Relaxed structures: In0.1875Al0.125Ga0.6875As/Al0.25Ga0.75As0.9375Sb0.0625 on GaAs(001)

Each layer is strained to the substrate's lattice, and an alloy is one quasirandom cell.

Bulk Al0.25Ga0.75As0.9375Sb0.0625, strained in its (001) plane (4 Al, 15 As, 12 Ga and 1 Sb atoms), relaxed in r2SCAN+rVV10:
32
Lattice="7.9917 0 0 0 7.9917 0 0 0 11.4311" pbc="T T T"
Al 0.099 0.002 0.62
Ga 3.912 0.001 0.643
Al 0.002 3.997 0.714
Ga 3.995 3.997 0.723
As 1.995 0.001 2.145
As 1.997 3.996 2.143
As 5.996 3.996 2.148
Sb 5.998 7.99 2.145
Ga 2 2.004 3.574
Ga 2 5.988 3.573
Ga 5.989 2.084 3.652
Ga 5.989 5.906 3.652
As 0.015 2.011 5.028
As 3.979 2.014 5.031
As 0.014 5.979 5.026
As 3.979 5.978 5.029
Ga 0.014 3.997 6.45
Al 0.001 7.989 6.432
Ga 3.996 7.99 6.434
Ga 3.981 3.997 6.453
As 1.998 0 7.857
As 5.994 0 7.858
As 1.998 3.993 7.857
As 5.992 3.996 7.858
Al 2 2.011 9.263
Ga 5.988 1.998 9.284
Ga 2.001 5.977 9.259
Ga 5.989 5.994 9.283
As 0.016 2.022 10.687
As 3.979 2.018 10.694
As 0.015 5.974 10.688
As 3.98 5.977 10.694

A superlattice of the two layers (8 Al, 46 As, 35 Ga, 5 In and 2 Sb atoms), relaxed in r2SCAN:
96
Lattice="7.9917 0 0 0 7.9917 0 0 0 34.5841" pbc="T T T"
In 7.99 0.001 0.746
Ga 0.023 3.996 0.744
In 3.996 0 0.755
Ga 3.966 3.996 0.789
As 1.971 3.995 2.214
As 6.014 3.995 2.169
As 1.993 0 2.38
As 5.996 0 2.378
Ga 1.974 2.043 3.695
Ga 6.014 2.053 3.68
Ga 1.974 5.948 3.694
Ga 6.012 5.938 3.679
As 3.997 5.891 5.049
As 7.987 2.006 5.143
As 3.997 2.101 5.051
As 7.984 5.984 5.141
In 3.996 -0.001 6.563
Ga 3.996 3.998 6.551
Ga 7.991 3.997 6.554
Al 7.988 7.989 6.573
As 1.998 3.987 7.959
As 5.993 3.995 7.958
As 6.086 0 8.094
As 1.9 7.988 8.095
Al 1.982 2.04 9.433
Ga 6.009 2.047 9.434
Ga 1.982 5.937 9.431
Ga 6.008 5.944 9.429
As 3.996 2.087 10.815
As 3.999 5.908 10.817
As 0 2.106 10.851
As 7.988 5.89 10.852
Ga 4.006 3.997 12.327
In 0 0.002 12.36
In 3.998 0.002 12.351
Ga 7.98 3.997 12.367
As 2.008 3.997 13.752
As 5.983 3.998 13.797
As 2.003 0.001 13.978
As 5.991 0.001 13.981
Ga 5.989 2.042 15.293
Ga 2.004 2.067 15.259
Ga 2.004 5.927 15.258
Ga 5.989 5.952 15.294
As 3.977 2.045 16.695
As 0.02 2.052 16.686
As 0.02 5.942 16.686
As 3.977 5.948 16.695
Al 0.106 0.001 18.01
Ga 3.905 0.001 18.04
Al 0.005 3.997 18.164
Ga 3.994 3.996 18.171
As 1.992 0.001 19.547
Sb 6.001 0.001 19.535
As 1.998 3.996 19.58
As 5.997 3.996 19.582
Ga 2 1.998 20.987
Ga 2 5.995 20.987
Ga 5.99 2.074 21.062
Ga 5.99 5.919 21.06
As 0.015 2.008 22.436
As 3.98 2.009 22.439
As 0.014 5.984 22.434
As 3.981 5.984 22.437
Al 0.002 7.99 23.836
Ga 3.997 7.991 23.842
Ga 0.014 3.998 23.853
Ga 3.983 3.998 23.857
As 1.997 0.001 25.253
As 5.998 0 25.254
As 1.999 3.992 25.263
As 5.994 3.996 25.263
Al 1.999 2.004 26.66
Ga 5.991 1.992 26.68
Ga 2.001 5.984 26.655
Ga 5.992 6 26.68
As 0.017 2.008 28.082
As 3.98 2.004 28.083
As 0.016 5.988 28.082
As 3.981 5.991 28.084
Al 0.099 0.002 29.47
Ga 3.919 0.002 29.488
Al 0.001 3.997 29.506
Ga 3.997 3.997 29.509
As 1.998 3.997 30.912
As 5.995 3.997 30.92
As 2 0.001 30.994
Sb 5.998 7.99 31.006
Ga 2.004 2.042 32.378
Ga 2.004 5.951 32.378
Ga 5.985 2.125 32.462
Ga 5.985 5.867 32.465
As 0.019 2.102 33.813
As 3.973 2.111 33.836
As 0.02 5.89 33.814
As 3.973 5.882 33.837
